Relaxed surfaces of Al2SbAs (P-4m2)

Miller indices refer to the conventional cell with roughly a = 4.2 Å, c = 6.0 Å. A slab's termination, or an adsorbate's site, needn't be the most stable one. Unless it was free, the lattice is the bulk crystal's, which may come from another functional.

A (100) slab (8 Al, 4 As and 4 Sb atoms), relaxed in r2SCAN+rVV10 with the first 8 atoms held:
16
Lattice="4.1769 0 0 0 5.9204 0 0 0 28.8992" pbc="T T F"
Sb 0 0 11.317
Al 2.088 1.594 11.317
As 2.088 2.96 13.405
Al 0 4.327 13.405
Sb 0 0 15.494
Al 2.088 1.594 15.494
As 2.088 2.96 17.582
Al 0 4.327 17.582
Sb 0 5.779 6.817
Al 2.088 1.123 7.745
Al 0 4.399 9.11
As 2.088 3.014 9.284
Sb 0 0.024 19.697
Al 2.088 1.621 19.69
Al 0 3.917 21.336
As 2.088 2.761 21.872

A (112) slab (14 Al, 7 As and 7 Sb atoms), relaxed in r2SCAN+rVV10:
28
Lattice="5.907 0 0 0 8.3633 0 0 0 26.9854" pbc="T T F"
Sb 0.132 4.26 6.85
As 0.059 8.283 7.134
Al 4.915 2.03 7.692
Al 4.685 6.322 7.766
Al 1.404 8.275 9.196
Sb 2.849 2.123 9.288
Al 1.321 4.286 9.251
As 2.845 6.257 9.367
Sb 5.848 0.03 11.407
As 5.829 4.185 11.353
Al 4.368 6.207 11.356
Al 4.328 2.188 11.484
Al 1.382 4.118 13.38
As 2.862 2.114 13.493
Sb 2.856 6.296 13.493
Al 1.382 0.111 13.605
Al 4.328 2.041 15.501
As 5.829 0.044 15.632
Sb 5.848 4.199 15.578
Al 4.368 6.386 15.63
As 2.845 6.335 17.618
Sb 2.849 2.106 17.697
Al 1.321 8.306 17.734
Al 1.404 4.317 17.789
Al 4.685 6.27 19.219
Al 4.915 2.199 19.294
As 0.059 4.309 19.851
Sb 0.132 8.332 20.135

A (113) slab (28 Al, 14 As and 14 Sb atoms), relaxed in r2SCAN+rVV10:
56
Lattice="5.907 0 0 0 21.313 0 0 0 25.7662" pbc="T T F"
Sb 5.23 20.785 7.352
As 3.282 14.55 7.728
As 5.813 3.915 7.834
Al 4.517 1.895 8.267
Sb 5.809 8.416 8.425
Al 2.349 12.38 8.556
Al 2.285 16.55 8.602
Al 4.776 5.986 8.728
Sb 3.169 19.158 8.717
Al 4.117 10.428 9.232
Al 1.196 20.901 9.336
As 0.077 12.189 9.543
Al 4.69 14.282 9.741
As 2.644 1.583 9.765
Al 1.264 3.647 9.881
Sb 0.165 16.549 10.227
Sb 2.708 5.816 10.337
Al 1.143 7.966 10.78
Al 4.495 18.598 10.969
As 2.784 9.787 11.276
As 5.904 20.533 11.454
Al 1.396 11.798 11.608
Al 4.305 1.166 11.653
Sb 3.026 13.938 11.864
Sb 5.734 3.334 12.063
Al 1.558 16.048 12.435
Al 4.204 5.473 12.536
As 5.744 7.39 12.883
As 3.003 18.046 12.883
Al 4.204 9.306 13.23
Al 1.558 20.044 13.332
Sb 5.734 11.445 13.704
Sb 3.026 0.841 13.902
Al 4.305 13.613 14.113
Al 1.396 2.981 14.158
As 5.904 15.559 14.312
As 2.784 4.992 14.49
Al 4.495 17.494 14.798
Al 1.143 6.814 14.987
Sb 2.708 8.963 15.43
Sb 0.165 19.543 15.539
Al 1.264 11.132 15.885
Al 4.69 0.497 16.025
As 2.644 13.196 16.002
As 0.077 2.59 16.224
Al 1.196 15.191 16.431
Al 4.117 4.352 16.534
Al 4.776 8.793 17.038
Sb 3.169 16.934 17.049
Al 2.349 2.399 17.211
Al 2.285 19.542 17.164
Sb 5.809 6.363 17.341
Al 4.517 12.884 17.499
As 5.813 10.864 17.932
As 3.282 0.229 18.038
Sb 5.23 15.307 18.415

A (110) slab (10 Al, 5 As and 5 Sb atoms), relaxed in r2SCAN+rVV10:
20
Lattice="5.907 0 0 0 5.9204 0 0 0 29.0476" pbc="T T F"
Sb 2.714 0.231 8.334
As 0.147 2.814 8.683
Al 4.676 4.67 8.872
Al 4.313 1.618 10.046
Al 1.583 4.324 10.065
Sb 5.87 5.9 11.516
As 2.953 2.964 11.635
Al 1.425 1.614 13.028
Al 4.418 4.331 13.069
Sb 2.892 0 14.524
As 5.88 2.96 14.524
Al 4.418 1.59 15.979
Al 1.425 4.307 16.019
As 2.953 2.957 17.413
Sb 5.87 0.02 17.532
Al 1.583 1.596 18.982
Al 4.313 4.302 19.002
Al 4.676 1.25 20.175
As 0.147 3.106 20.364
Sb 2.714 5.69 20.713
